Relaxed structures from a DFT study of the Co vacancy on Si-terminated fluorite CoSi2(311)

They can include metastable forms and reference structures, such as a clean host or a free molecule. Learned potentials proposed many of the starting structures, and made any amorphous part.

A slab (Co24Si60), relaxed in r2SCAN with the first 35 atoms held:
84
Lattice="9.3966 -6.233 0 9.3966 6.233 0 0 0 24" pbc="T T F"
Si 1.879 0.567 6.5
Si 5.638 0.567 6.5
Si 9.397 0.567 6.5
Si 13.155 0.567 6.5
Si 16.914 0.567 6.5
Si 3.759 -1.133 7.301
Si 7.517 -1.133 7.301
Si 11.276 -1.133 7.301
Si 15.035 -1.133 7.301
Si 9.397 5.1 7.301
Co 9.397 -5.1 7.702
Co 3.759 1.133 7.702
Co 7.517 1.133 7.702
Co 11.276 1.133 7.702
Co 15.035 1.133 7.702
Si 5.638 -2.833 8.103
Si 9.397 -2.833 8.103
Si 13.155 -2.833 8.103
Si 7.517 3.4 8.103
Si 11.276 3.4 8.103
Si 7.517 -4.533 8.904
Si 11.276 -4.533 8.904
Si 5.638 1.7 8.904
Si 9.397 1.7 8.904
Si 13.155 1.7 8.904
Co 3.759 -2.267 9.305
Co 7.517 -2.267 9.305
Co 11.276 -2.267 9.305
Co 15.035 -2.267 9.305
Co 9.397 3.966 9.305
Si 0 0 9.705
Si 3.759 0 9.705
Si 7.517 0 9.705
Si 11.276 0 9.705
Si 15.035 0 9.705
Si 5.649 -1.69 10.447
Si 7.514 4.57 10.427
Si 9.392 -1.689 10.51
Si 11.268 4.511 10.493
Si 13.153 -1.753 10.561
Co 1.878 0.588 10.87
Co 5.636 0.568 10.874
Co 9.4 0.581 10.922
Co 16.94 0.596 10.918
Co 13.147 0.487 10.974
Si 7.503 -3.376 11.298
Si 11.261 -3.367 11.344
Si 5.628 2.848 11.313
Si 9.427 2.842 11.305
Si 13.123 2.781 11.302
Si 9.428 -5.082 12.133
Si 3.778 1.041 12.055
Si 7.502 1.216 12.065
Si 15.036 1.156 12.11
Si 11.264 1.121 12.161
Co 5.619 -2.798 12.432
Co 7.525 3.505 12.412
Co 9.323 -2.782 12.566
Co 11.279 3.447 12.64
Si 1.984 -0.536 12.735
Si 16.915 -0.52 12.83
Co 13.177 -3.12 12.866
Si 5.55 -0.552 12.858
Si 9.288 -0.515 12.911
Si 13.183 -0.653 12.991
Si 3.861 -2.312 13.728
Si 9.318 4.091 13.671
Si 11.228 -2.269 13.791
Si 15.106 -2.214 13.797
Si 7.409 -2.109 13.78
Co 7.226 0.269 14.126
Co 11.214 -0.046 14.176
Co 15.186 0.087 14.195
Si 9.394 -3.989 14.437
Co 0.635 0.035 14.353
Si 5.003 1.56 14.41
Si 15.098 2.334 14.442
Si 2.581 1.617 14.517
Si 7.587 2.464 14.452
Si 11.155 2.174 14.584
Si 17.223 0.401 15.135
Si 13.169 0.646 15.123
Si 11.435 4.468 15.124
Si 9.241 0.531 15.154
